Relaxed structures from a DFT study of an O vacancy in a stack of monoclinic HfO2(010) between TiN(001) electrodes with 3.7 more O per nm²

They can include metastable forms and reference structures, such as a clean host or a free molecule. Learned potentials proposed many of the starting structures, and made any amorphous part.

A periodic cell (Hf56N60O119Ti60), relaxed in r2SCAN:
295
Lattice="10.59 0 0 3.6134 10.0883 0 -0.6001 1.0899 30.2853" pbc="T T T"
Ti 6.665 0.745 0.015
Ti 2.541 1.599 0.001
Ti 9.623 6.648 0.042
Ti 5.567 7.497 0.005
N 3.466 7.915 0.042
N 4.616 1.175 0.107
N 11.078 2.016 0.085
N 6.973 2.854 0.094
Ti 4.939 3.264 0.055
N 5.245 5.401 0.067
N 11.737 6.204 0.091
N 7.603 7.068 0.065
N 9.942 8.741 0.096
Ti 8.727 0.334 2.141
N 6.668 0.762 2.124
N 2.551 1.613 2.108
Ti 11.081 2.025 2.13
N 9.031 2.435 2.106
N 4.918 3.285 2.123
Ti 2.856 3.715 2.134
N 11.395 4.124 2.096
Ti 9.335 4.525 2.148
N 7.29 4.965 2.113
N 3.182 5.812 2.09
N 9.654 6.638 2.12
N 5.543 7.503 2.092
Ti 3.489 7.918 2.146
N 12.017 8.326 2.102
N 7.905 9.173 2.122
Ti 5.859 9.605 2.139
N 3.802 10.013 2.09
Ti 4.614 1.154 2.168
Ti 6.978 2.875 2.166
Ti 5.25 5.402 2.161
Ti 11.719 6.223 2.16
Ti 7.593 7.077 2.167
Ti 9.945 8.75 2.179
Ti 2.549 1.622 4.249
Ti 9.041 2.444 4.248
Ti 4.918 3.292 4.218
N 2.867 3.72 4.248
N 9.347 4.548 4.249
N 5.236 5.396 4.249
Ti 9.656 6.649 4.231
N 7.601 7.075 4.249
Ti 5.546 7.507 4.199
N 3.49 7.924 4.247
Ti 12.02 8.345 4.235
N 5.857 9.602 4.245
N 8.726 0.35 4.26
Ti 6.674 0.767 4.261
N 4.611 1.192 4.265
N 11.09 2.035 4.259
N 6.981 2.869 4.267
Ti 11.407 4.13 4.259
Ti 7.291 4.961 4.288
Ti 3.182 5.823 4.255
N 11.713 6.239 4.254
N 9.969 8.756 4.267
Ti 7.913 9.185 4.291
Ti 3.801 10.027 4.258
Ti 5.237 5.4 6.337
Ti 11.717 6.263 6.345
Ti 7.596 7.072 6.332
Ti 3.496 7.944 6.348
Ti 8.729 0.35 6.377
N 6.672 0.771 6.419
Ti 4.601 1.218 6.365
N 2.555 1.623 6.41
Ti 11.098 2.055 6.398
N 9.044 2.456 6.418
Ti 6.982 2.861 6.369
N 4.924 3.303 6.385
Ti 2.882 3.734 6.355
N 11.415 4.155 6.402
Ti 9.348 4.548 6.351
N 7.293 4.962 6.411
N 3.182 5.841 6.397
N 9.655 6.657 6.396
N 5.552 7.506 6.366
N 12.027 8.35 6.402
Ti 9.974 8.759 6.358
N 7.918 9.192 6.414
Ti 5.869 9.601 6.351
N 3.807 10.037 6.403
N 8.732 0.352 8.424
N 2.886 3.753 8.403
N 5.237 5.415 8.435
N 11.692 6.301 8.447
N 7.593 7.068 8.368
N 3.51 7.957 8.406
N 5.87 9.618 8.438
N 4.608 1.206 8.453
Ti 2.528 1.595 8.548
N 6.974 2.843 8.477
Ti 11.459 4.252 8.546
N 9.373 4.548 8.45
N 9.966 8.75 8.473
Ti 6.704 0.82 8.575
N 0.525 2.083 8.584
Ti 9.114 2.475 8.597
Ti 7.264 4.905 8.555
Ti 3.229 5.936 8.563
Ti 9.602 6.617 8.565
Ti 5.661 7.489 8.64
Ti 7.939 9.237 8.554
Ti 3.79 9.961 8.556
Ti 4.839 3.315 8.659
Ti 11.94 8.335 8.69
O 5.787 7.565 10.441
O 4.833 3.267 10.465
O 11.775 4.337 10.51
O 7.298 4.557 10.481
O 3.209 6.365 10.46
O 9.237 6.667 10.451
O 8.136 9.318 10.52
O 3.574 9.835 10.534
O 6.957 0.843 10.577
O 2.328 1.549 10.62
O 9.241 2.264 10.58
O 11.72 8.542 10.603
Hf 0.615 2.532 11.226
Hf 6.486 2.735 11.376
Hf 9.781 8.386 11.426
Hf 4.212 8.044 11.485
Hf 12.414 10.435 11.63
Hf 3.509 0.439 11.894
Hf 2.567 5.231 11.995
Hf 8.088 5.641 11.972
O 5.14 1.511 12.501
O 10.385 1.432 12.701
O 4.146 6.529 12.791
O 9.587 6.817 12.82
O 5.636 9.163 12.755
O 10.986 9.27 12.941
O 7.72 1.707 13.017
O 1.17 3.886 12.962
O 6.552 4.103 12.955
O 9.118 4.289 13.022
O 2.97 9.06 12.974
O 3.782 4.09 13.121
O 8.348 9.174 13.066
O 12.197 6.495 13.208
O 6.879 6.618 13.208
O 2.534 1.456 13.386
Hf 5.26 5.399 14.008
Hf 10.582 5.445 14.012
Hf 4.445 10.445 14.03
Hf 9.731 10.549 14.006
Hf 7.924 3.247 14.447
Hf 2.59 3.157 14.52
Hf 7.063 8.226 14.462
Hf 12.339 8.226 14.454
O 6.215 2.156 15.143
O 0.896 2.064 15.229
O 5.381 7.143 15.18
O 10.703 7.146 15.223
O 9.351 4.571 15.542
O 3.193 9.587 15.513
O 8.515 9.648 15.546
O 1.391 4.574 15.581
O 4.065 4.568 15.592
O 6.717 4.591 15.582
O 5.864 9.593 15.558
O 11.153 9.638 15.555
O 8.84 2.109 15.887
O 2.724 7.14 15.896
O 8.028 7.173 15.895
O 3.57 2.116 15.97
Hf 5.285 3.191 16.633
Hf 10.561 3.183 16.618
Hf 4.428 8.206 16.607
Hf 9.737 8.248 16.608
Hf 2.68 5.445 17.062
Hf 7.979 5.465 17.057
Hf 7.14 10.486 17.059
Hf 12.422 10.503 17.053
O 5.244 1.473 17.766
O 10.508 1.477 17.768
O 4.39 6.513 17.764
O 9.685 6.529 17.76
O 1.249 4.067 18.112
O 6.546 4.077 18.113
O 5.701 9.113 18.095
O 11 9.128 18.1
O 3.903 4.07 18.226
O 9.187 4.08 18.184
O 3.05 9.109 18.168
O 8.357 9.11 18.19
O 7.879 1.493 18.532
O 1.758 6.52 18.545
O 7.04 6.523 18.529
O 2.601 1.467 18.551
Hf 5.325 5.456 19.226
Hf 10.624 5.466 19.214
Hf 4.484 10.505 19.203
Hf 9.789 10.518 19.22
Hf 7.918 3.23 19.65
Hf 7.076 8.248 19.638
Hf 2.623 3.19 19.672
Hf 12.373 8.251 19.651
O 5.351 7.184 20.336
O 10.648 7.192 20.345
O 0.911 2.131 20.361
O 6.209 2.145 20.393
O 9.362 4.613 20.712
O 3.217 9.64 20.681
O 8.504 9.66 20.705
O 1.421 4.585 20.792
O 4.067 4.603 20.764
O 6.714 4.607 20.773
O 5.863 9.627 20.765
O 11.157 9.642 20.77
O 8.897 2.164 21.077
O 8.018 7.203 21.123
O 3.551 2.156 21.16
O 2.694 7.196 21.154
Hf 5.277 3.218 21.838
Hf 10.574 3.211 21.813
Hf 4.437 8.244 21.791
Hf 9.714 8.257 21.796
Hf 7.125 10.484 22.242
Hf 12.444 10.587 22.215
Hf 2.697 5.474 22.272
Hf 7.967 5.5 22.271
O -0.081 1.529 23.03
O 4.384 6.566 22.975
O 9.707 6.592 23.032
O 5.123 1.576 23.064
O 1.216 4.112 23.313
O 6.528 4.125 23.291
O 5.708 9.076 23.287
O 3.043 9.184 23.298
O 8.364 9.16 23.326
O 11.004 9.161 23.277
O 9.203 4.133 23.367
O 3.867 4.13 23.508
O 7.79 1.601 23.561
O 2.453 1.435 23.666
O 7.035 6.565 23.704
O 1.756 6.52 23.757
Hf 4.507 10.336 24.429
Hf 9.812 10.569 24.376
Hf 5.348 5.542 24.471
Hf 10.629 5.465 24.465
Hf 2.532 3.096 24.747
Hf 12.316 8.315 24.68
Hf 7.937 3.264 24.818
Hf 7.228 8.28 24.96
O 5.682 7.137 25.688
O 6.552 1.952 25.818
O 11.021 7.115 25.792
O 3.35 8.787 25.798
O 8.702 9.59 25.812
O 11.318 9.755 25.821
O 1.08 1.765 25.893
O 6.557 4.468 25.898
O 9.338 4.598 25.912
O 5.946 9.693 25.871
O 9.108 2.061 25.969
O 1.332 4.32 25.956
O 3.854 2.695 26.119
O 3.76 5.555 26.107
O 8.398 7.085 26.13
Hf 9.942 8.44 26.872
Hf 4.219 7.462 26.982
Hf 5.435 3.263 27.09
Hf 10.459 3.111 27.177
Hf 8.019 1.173 27.483
Hf 8.552 5.655 27.633
Hf 5.452 10.692 27.606
Hf 2.424 4.847 27.683
O -0.461 1.177 28.171
O 1.761 2.766 28.216
O 8.552 3.471 28.187
O 10.778 5.014 28.215
O 2.691 6.779 28.22
O 6.255 1.906 28.318
O 6.705 5.907 28.296
O 4.918 8.796 28.284
O 11.175 9.439 28.286
O 7.259 10.45 28.301
O 4.246 4.264 28.381
O 9.217 7.441 28.432
Ti 6.64 6.05 30.129
Ti 7.36 10.278 30.099
N 2.255 4.803 30.212
Ti 10.811 5.212 30.227
Ti 2.568 6.939 30.245
Ti 11.41 9.377 30.246
N 5.254 10.709 30.241
Ti 3.162 11.09 30.23
N 8.125 1.404 30.256
Ti 8.422 3.515 30.258
N 8.724 5.594 30.266

A periodic cell (Hf56N60O119Ti60), relaxed in HSE06:
295
Lattice="10.59 0 0 3.6134 10.0883 0 -0.6001 1.0899 30.2853" pbc="T T T"
N 8.737 0.311 0.002
Ti 6.654 0.75 0.036
Ti 9.026 2.42 0.04
N 9.34 4.503 0.013
Ti 3.176 5.845 -0.002
Ti 5.574 7.498 0.047
Ti 12.013 8.296 0
N 4.625 1.174 0.144
Ti 2.536 1.605 0.054
N 11.087 2.014 0.13
N 6.976 2.853 0.126
Ti 4.96 3.251 0.094
N 5.256 5.399 0.1
N 11.744 6.192 0.121
Ti 9.623 6.647 0.076
N 7.609 7.064 0.09
N 3.47 7.925 0.071
N 9.941 8.743 0.129
N 6.676 0.757 2.119
N 2.559 1.614 2.108
N 9.035 2.434 2.108
N 4.922 3.288 2.127
N 11.402 4.123 2.095
N 7.295 4.964 2.116
N 3.191 5.816 2.09
N 9.66 6.64 2.122
N 5.549 7.502 2.093
N 12.02 8.32 2.102
N 7.909 9.171 2.124
N 3.805 10.013 2.086
Ti 8.731 0.325 2.18
Ti 4.619 1.138 2.208
Ti 11.086 2.021 2.16
Ti 6.981 2.882 2.198
Ti 2.864 3.717 2.167
Ti 9.336 4.528 2.182
Ti 5.263 5.409 2.192
Ti 11.725 6.229 2.19
Ti 7.598 7.083 2.194
Ti 3.497 7.921 2.176
Ti 9.943 8.745 2.213
Ti 5.869 9.604 2.172
Ti 2.553 1.633 4.207
Ti 9.05 2.441 4.199
Ti 4.918 3.295 4.209
N 9.353 4.546 4.247
Ti 3.183 5.815 4.238
Ti 9.666 6.645 4.216
Ti 5.546 7.503 4.178
N 3.496 7.926 4.249
Ti 12.032 8.349 4.216
N 5.862 9.605 4.243
N 8.732 0.351 4.261
Ti 6.687 0.771 4.275
N 4.617 1.194 4.264
N 11.095 2.035 4.257
N 6.987 2.867 4.268
N 2.871 3.721 4.255
Ti 11.413 4.119 4.291
Ti 7.294 4.951 4.309
N 5.241 5.398 4.25
N 11.717 6.238 4.255
N 7.607 7.072 4.251
N 9.975 8.754 4.265
Ti 7.92 9.189 4.302
Ti 3.805 10.037 4.302
Ti 8.727 0.349 6.338
Ti 4.609 1.217 6.323
Ti 6.985 2.863 6.33
Ti 2.895 3.737 6.324
Ti 9.35 4.55 6.312
Ti 5.247 5.407 6.308
Ti 11.72 6.266 6.317
Ti 7.603 7.074 6.303
Ti 3.503 7.942 6.317
Ti 9.976 8.752 6.319
Ti 5.882 9.587 6.312
N 6.676 0.768 6.417
N 2.558 1.625 6.408
Ti 11.107 2.055 6.359
N 9.056 2.454 6.412
N 4.932 3.305 6.376
N 11.424 4.162 6.396
N 7.295 4.964 6.41
N 3.186 5.844 6.39
N 9.659 6.651 6.394
N 5.559 7.509 6.36
N 12.03 8.351 6.393
N 7.928 9.188 6.412
N 3.811 10.031 6.401
N 7.6 7.067 8.338
N 8.731 0.358 8.386
N 4.6 1.212 8.409
N 6.997 2.842 8.424
N 2.897 3.747 8.355
N 9.381 4.54 8.423
N 5.234 5.423 8.408
N 11.697 6.305 8.416
N 3.511 7.95 8.366
N 9.972 8.741 8.434
N 5.882 9.624 8.402
Ti 6.735 0.837 8.531
Ti 2.544 1.554 8.541
N 0.538 2.078 8.539
Ti 11.468 4.238 8.486
Ti 7.274 4.892 8.508
Ti 3.244 5.962 8.544
Ti 9.596 6.609 8.546
Ti 7.956 9.241 8.508
Ti 3.781 9.968 8.487
Ti 9.116 2.497 8.602
Ti 4.827 3.315 8.608
Ti 5.679 7.49 8.604
Ti 11.922 8.324 8.659
O 4.829 3.251 10.406
O 3.202 6.373 10.431
O 9.234 6.661 10.42
O 5.778 7.594 10.395
O 6.979 0.895 10.532
O 9.286 2.269 10.531
O 1.217 4.319 10.471
O 7.298 4.538 10.458
O 8.161 9.329 10.49
O 3.554 9.815 10.489
O 2.343 1.523 10.569
O 11.694 8.554 10.564
Hf 0.648 2.526 11.193
Hf 6.451 2.741 11.37
Hf 9.778 8.372 11.41
Hf 4.209 8.051 11.453
Hf 12.415 10.439 11.591
Hf 7.125 10.504 11.876
Hf 2.56 5.24 11.973
Hf 8.075 5.63 11.95
O 5.128 1.502 12.488
O 10.386 1.425 12.656
O 5.632 9.168 12.738
O 4.141 6.528 12.759
O 9.576 6.808 12.792
O 1.164 3.902 12.939
O 6.543 4.112 12.945
O 10.98 9.278 12.913
O 7.71 1.715 12.996
O 9.102 4.299 13.024
O 2.963 9.064 12.951
O 3.769 4.103 13.108
O 8.339 9.173 13.053
O 12.186 6.497 13.195
O 6.873 6.617 13.193
O 2.508 1.472 13.335
Hf 5.248 5.411 13.995
Hf 10.573 5.448 14.003
Hf 4.437 10.451 14.005
Hf 9.732 10.549 13.993
Hf 7.914 3.247 14.437
Hf 12.334 8.225 14.437
Hf 2.579 3.157 14.5
Hf 7.058 8.219 14.455
O 6.213 2.153 15.133
O 0.89 2.067 15.208
O 5.375 7.147 15.168
O 10.697 7.151 15.207
O 9.345 4.567 15.54
O 3.189 9.584 15.496
O 5.859 9.591 15.544
O 8.512 9.64 15.535
O 11.15 9.632 15.543
O 1.386 4.566 15.573
O 4.058 4.565 15.583
O 6.709 4.584 15.579
O 8.839 2.111 15.88
O 2.718 7.145 15.888
O 8.024 7.172 15.892
O 3.569 2.114 15.95
Hf 5.276 3.19 16.625
Hf 10.555 3.181 16.613
Hf 4.419 8.208 16.601
Hf 9.73 8.245 16.604
Hf 12.417 10.507 17.045
Hf 2.676 5.449 17.057
Hf 7.974 5.465 17.054
Hf 7.136 10.49 17.051
O 5.232 1.475 17.762
O 10.5 1.476 17.762
O 4.379 6.516 17.759
O 9.676 6.53 17.759
O 1.242 4.076 18.11
O 6.538 4.083 18.111
O 5.695 9.122 18.089
O 10.993 9.137 18.095
O 3.895 4.079 18.224
O 9.181 4.087 18.187
O 3.043 9.117 18.165
O 8.349 9.119 18.188
O 2.59 1.47 18.546
O 7.87 1.493 18.53
O 1.747 6.521 18.544
O 7.03 6.523 18.529
Hf 5.32 5.46 19.227
Hf 10.62 5.47 19.218
Hf 4.48 10.51 19.204
Hf 9.784 10.521 19.221
Hf 7.07 8.246 19.64
Hf 2.617 3.189 19.674
Hf 7.912 3.228 19.652
Hf 12.366 8.25 19.654
O 5.35 7.188 20.338
O 0.908 2.135 20.363
O 6.207 2.146 20.395
O 10.647 7.194 20.35
O 9.358 4.608 20.721
O 3.213 9.636 20.685
O 8.5 9.654 20.709
O 1.418 4.579 20.802
O 4.063 4.597 20.769
O 6.71 4.602 20.777
O 5.861 9.623 20.768
O 11.153 9.638 20.774
O 8.892 2.168 21.089
O 8.015 7.203 21.131
O 3.549 2.157 21.166
O 2.694 7.197 21.158
Hf 5.274 3.216 21.845
Hf 10.568 3.21 21.825
Hf 4.432 8.245 21.798
Hf 9.707 8.255 21.806
Hf 12.442 10.591 22.226
Hf 2.694 5.479 22.283
Hf 7.964 5.502 22.282
Hf 7.124 10.487 22.253
O -0.086 1.529 23.039
O 4.377 6.566 22.982
O 9.698 6.591 23.044
O 5.124 1.573 23.07
O 1.209 4.116 23.332
O 6.524 4.131 23.297
O 5.703 9.086 23.291
O 3.04 9.191 23.312
O 8.36 9.164 23.34
O 11 9.17 23.285
O 9.196 4.141 23.391
O 3.857 4.138 23.526
O 7.79 1.6 23.588
O 2.451 1.436 23.686
O 7.032 6.563 23.724
O 1.744 6.522 23.767
Hf 4.512 10.334 24.448
Hf 9.811 10.569 24.396
Hf 5.345 5.545 24.484
Hf 10.623 5.471 24.487
Hf 12.309 8.319 24.691
Hf 2.519 3.099 24.767
Hf 7.935 3.26 24.842
Hf 7.23 8.271 24.985
O 5.678 7.135 25.706
O 11.014 7.123 25.802
O 3.342 8.774 25.81
O 8.702 9.584 25.825
O 11.309 9.749 25.839
O 1.078 1.761 25.919
O 6.552 1.947 25.854
O 6.535 4.454 25.899
O 9.336 4.602 25.944
O 5.937 9.685 25.894
O 9.1 2.07 26.013
O 1.33 4.322 25.987
O 3.842 2.712 26.14
O 3.766 5.558 26.15
O 8.396 7.093 26.177
Hf 9.941 8.444 26.899
Hf 4.218 7.466 27.007
Hf 5.425 3.266 27.108
Hf 10.461 3.114 27.209
Hf 8.011 1.187 27.525
Hf 5.458 10.689 27.641
Hf 2.435 4.841 27.723
Hf 8.57 5.656 27.686
O -0.458 1.177 28.214
O 8.57 3.472 28.229
O 1.755 2.764 28.251
O 10.785 5.016 28.258
O 6.724 5.891 28.344
O 2.71 6.773 28.262
O 4.915 8.797 28.317
O 11.168 9.455 28.318
O 6.256 1.928 28.359
O 4.249 4.25 28.424
O 7.253 10.453 28.352
O 9.231 7.447 28.47
Ti 7.373 10.28 30.141
N 2.251 4.806 30.237
Ti 10.822 5.239 30.243
Ti 6.635 6.054 30.162
Ti 3.163 11.067 30.231
N 5.245 10.713 30.275

A periodic cell (Hf56N60O119Ti60), relaxed in HSE06:
295
Lattice="10.59 0 0 3.6134 10.0883 0 -0.6001 1.0899 30.2853" pbc="T T T"
Ti 6.749 0.86 0.017
Ti 2.544 1.571 0.003
Ti 9.111 2.568 0.008
Ti 4.93 3.263 0.029
Ti 3.296 5.926 0.004
Ti 9.656 6.572 0.002
Ti 5.63 7.634 0
N 8.738 0.363 0.098
N 4.664 1.225 0.134
N 11.131 2.067 0.136
N 7.01 2.896 0.133
N 2.928 3.761 0.099
N 11.785 6.227 0.114
N 7.648 7.101 0.122
N 3.509 7.982 0.102
N 5.892 9.67 0.131
N 9.385 4.552 0.16
N 5.29 5.451 0.187
N 10.004 8.758 0.171
N 6.713 0.8 2.121
N 2.595 1.648 2.113
N 9.078 2.479 2.118
N 4.96 3.321 2.117
N 11.454 4.16 2.116
N 3.228 5.859 2.123
N 9.702 6.662 2.121
N 5.59 7.55 2.111
N 12.058 8.351 2.114
N 7.959 9.206 2.149
N 3.832 10.055 2.111
Ti 8.767 0.362 2.203
Ti 4.658 1.199 2.215
Ti 11.127 2.065 2.198
Ti 7.021 2.92 2.219
Ti 2.904 3.757 2.206
Ti 9.395 4.574 2.221
N 7.33 5.002 2.152
Ti 5.287 5.447 2.224
Ti 11.764 6.246 2.22
Ti 7.645 7.106 2.22
Ti 3.522 7.973 2.214
Ti 10.009 8.764 2.224
Ti 5.891 9.641 2.209
Ti 9.08 2.467 4.245
Ti 4.962 3.314 4.241
Ti 5.598 7.542 4.237
Ti 12.059 8.378 4.247
N 8.766 0.38 4.271
Ti 6.71 0.795 4.277
N 4.655 1.221 4.268
Ti 2.599 1.646 4.262
N 11.134 2.062 4.268
N 7.023 2.897 4.277
N 2.914 3.747 4.261
Ti 11.454 4.151 4.288
N 9.39 4.574 4.273
Ti 7.324 4.987 4.303
N 5.28 5.427 4.272
Ti 3.237 5.85 4.277
N 11.756 6.265 4.27
Ti 9.686 6.679 4.263
N 7.642 7.103 4.266
N 3.533 7.955 4.266
N 10.009 8.783 4.278
Ti 7.96 9.216 4.294
N 5.9 9.633 4.261
Ti 3.843 10.062 4.294
Ti 8.772 0.375 6.341
Ti 4.651 1.243 6.322
Ti 0.542 2.079 6.336
Ti 7.033 2.89 6.33
Ti 2.913 3.766 6.315
Ti 9.401 4.556 6.326
Ti 5.278 5.423 6.319
Ti 11.748 6.285 6.32
Ti 7.637 7.083 6.314
Ti 3.525 7.956 6.318
Ti 10.021 8.772 6.331
Ti 5.901 9.61 6.318
N 6.714 0.794 6.425
N 2.596 1.641 6.417
N 9.09 2.474 6.429
N 4.963 3.324 6.389
N 11.454 4.178 6.425
N 7.333 4.98 6.429
N 3.221 5.868 6.419
N 9.694 6.67 6.417
N 5.592 7.528 6.387
N 12.059 8.369 6.421
N 7.963 9.209 6.417
N 3.844 10.05 6.421
N 7.632 7.08 8.35
N 8.768 0.373 8.404
N 4.645 1.219 8.4
N 0.572 2.078 8.443
N 7.03 2.86 8.406
N 2.919 3.771 8.369
N 9.414 4.547 8.44
N 5.275 5.428 8.419
N 11.727 6.303 8.428
N 3.536 7.977 8.379
N 9.997 8.768 8.432
N 5.913 9.634 8.402
Ti 6.766 0.871 8.535
Ti 2.56 1.579 8.521
Ti 7.291 4.894 8.54
Ti 3.268 5.96 8.533
Ti 9.623 6.605 8.537
Ti 7.993 9.267 8.508
Ti 3.81 9.959 8.53
Ti 9.193 2.501 8.649
Ti 4.844 3.337 8.597
Ti 11.521 4.252 8.551
Ti 5.714 7.508 8.595
Ti 11.951 8.344 8.665
O 4.801 3.257 10.398
O 3.208 6.384 10.434
O 9.252 6.647 10.427
O 5.797 7.611 10.402
O 7.013 0.964 10.525
O 2.368 1.492 10.514
O 9.448 2.257 10.542
O 1.255 4.251 10.496
O 7.302 4.501 10.467
O 8.19 9.342 10.484
O 3.593 9.824 10.509
O 11.698 8.572 10.564
Hf 0.776 2.482 11.402
Hf 6.379 2.74 11.412
Hf 4.208 8.031 11.438
Hf 9.783 8.351 11.417
Hf 12.419 10.467 11.588
Hf 8.072 5.618 11.947
Hf 7.108 10.467 11.854
Hf 2.558 5.26 11.975
O 5.061 1.493 12.519
O 10.275 1.418 12.746
O 4.131 6.523 12.766
O 9.553 6.804 12.809
O 5.64 9.17 12.755
O 2.967 9.041 12.942
O 10.976 9.275 12.906
O 7.659 1.712 12.98
O 1.136 3.936 12.969
O 6.521 4.106 12.956
O 9.083 4.292 13.027
O 8.329 9.154 13.036
O 2.305 1.584 13.108
O 3.748 4.093 13.089
O 12.158 6.503 13.176
O 6.852 6.601 13.171
Hf 5.234 5.392 13.998
Hf 10.548 5.442 14.014
Hf 4.403 10.407 14.007
Hf 9.72 10.519 14
Hf 7.905 3.22 14.435
Hf 7.055 8.185 14.446
Hf 12.325 8.207 14.427
Hf 2.56 3.144 14.491
O 6.221 2.116 15.136
O 0.915 2.018 15.216
O 5.379 7.115 15.172
O 10.701 7.122 15.216
O 9.337 4.529 15.534
O 3.172 9.545 15.488
O 5.847 9.571 15.505
O 8.498 9.591 15.515
O 11.13 9.606 15.523
O 1.376 4.53 15.556
O 4.04 4.523 15.56
O 6.691 4.55 15.569
O 8.841 2.065 15.848
O 3.582 2.043 15.854
O 2.717 7.103 15.853
O 8.018 7.12 15.864
Hf 10.536 3.131 16.603
Hf 5.257 3.151 16.61
Hf 4.4 8.166 16.593
Hf 9.707 8.203 16.601
Hf 2.651 5.415 17.041
Hf 7.113 10.452 17.029
Hf 12.393 10.466 17.035
Hf 7.951 5.421 17.051
O 5.195 1.433 17.738
O 10.466 1.433 17.751
O 4.345 6.479 17.752
O 9.639 6.49 17.752
O 1.216 4.029 18.083
O 6.512 4.037 18.097
O 3.019 9.071 18.142
O 5.672 9.076 18.059
O 10.968 9.09 18.071
O 3.864 4.027 18.171
O 9.155 4.033 18.164
O 8.317 9.075 18.153
O 2.547 1.434 18.487
O 7.839 1.445 18.494
O 6.995 6.482 18.498
O 12.293 6.478 18.495
Hf 5.293 5.412 19.208
Hf 10.59 5.415 19.199
Hf 4.454 10.452 19.187
Hf 9.752 10.464 19.2
Hf 2.588 3.142 19.634
Hf 7.886 3.156 19.642
Hf 7.049 8.198 19.627
Hf 12.346 8.189 19.635
O 0.888 2.07 20.338
O 6.179 2.088 20.342
O 5.352 7.124 20.338
O 10.639 7.13 20.333
O 4.022 4.532 20.699
O 9.323 4.536 20.687
O 3.185 9.582 20.668
O 5.827 9.571 20.734
O 8.477 9.588 20.671
O 11.126 9.578 20.746
O 1.368 4.513 20.752
O 6.673 4.532 20.772
O 3.532 2.087 21.095
O 8.852 2.088 21.076
O 2.711 7.119 21.067
O 8.004 7.13 21.075
Hf 10.537 3.141 21.79
Hf 5.225 3.157 21.803
Hf 4.383 8.183 21.774
Hf 9.694 8.194 21.789
Hf 2.635 5.389 22.242
Hf 7.94 5.449 22.234
Hf 7.077 10.459 22.226
Hf 12.392 10.479 22.228
O -0.123 1.461 22.988
O 5.111 1.51 23.014
O 4.313 6.479 22.96
O 9.627 6.506 22.977
O 1.242 4.001 23.299
O 6.449 4.033 23.331
O 9.165 4.064 23.34
O 3.001 9.081 23.296
O 5.647 9.059 23.262
O 8.303 9.095 23.271
O 10.964 9.08 23.275
O 7.794 1.51 23.602
O 1.638 6.487 23.615
O 6.965 6.502 23.645
O 2.494 1.409 23.69
Hf 9.775 10.465 24.339
Hf 5.271 5.431 24.368
Hf 10.61 5.404 24.402
Hf 4.432 10.39 24.396
Hf 2.617 3.098 24.822
Hf 7.929 3.203 24.823
Hf 7.102 8.217 24.832
Hf 12.383 8.16 24.816
O 6.425 1.928 25.73
O 4.03 4.402 25.701
O 5.49 7.013 25.66
O 10.777 7.099 25.658
O 8.59 9.514 25.743
O 1.05 1.808 25.85
O 3.255 9.305 25.804
O 1.362 4.335 25.923
O 9.372 4.567 25.885
O 5.816 9.508 25.873
O 11.201 9.669 25.855
O 2.796 6.782 26.018
O 9.033 2.103 26.076
O 6.704 4.434 26.086
O 8.213 7.08 26.053
O 3.652 2.02 26.319
Hf 4.264 7.981 26.886
Hf 9.778 8.346 26.853
Hf 5.219 3.134 26.966
Hf 10.495 3.144 27.237
Hf 7.934 1.041 27.42
Hf 2.518 5.263 27.43
Hf 8.113 5.575 27.383
Hf 5.943 10.877 27.415
O 9.854 1.271 28.283
O 6.342 2.03 28.313
O 1.7 2.574 28.3
O 8.73 3.788 28.316
O 4.136 4.287 28.311
O 11.204 5.051 28.262
O 11.071 9.364 28.329
O 6.529 6.018 28.421
O 3.054 6.975 28.401
O 9.113 7.236 28.393
O 5.023 9.108 28.362
O 7.52 10.354 28.431
Ti 10.957 5.276 30.173
Ti 6.61 6.113 30.227
Ti 7.478 10.28 30.229
Ti 3.131 11.118 30.177
Ti 11.391 9.369 30.279
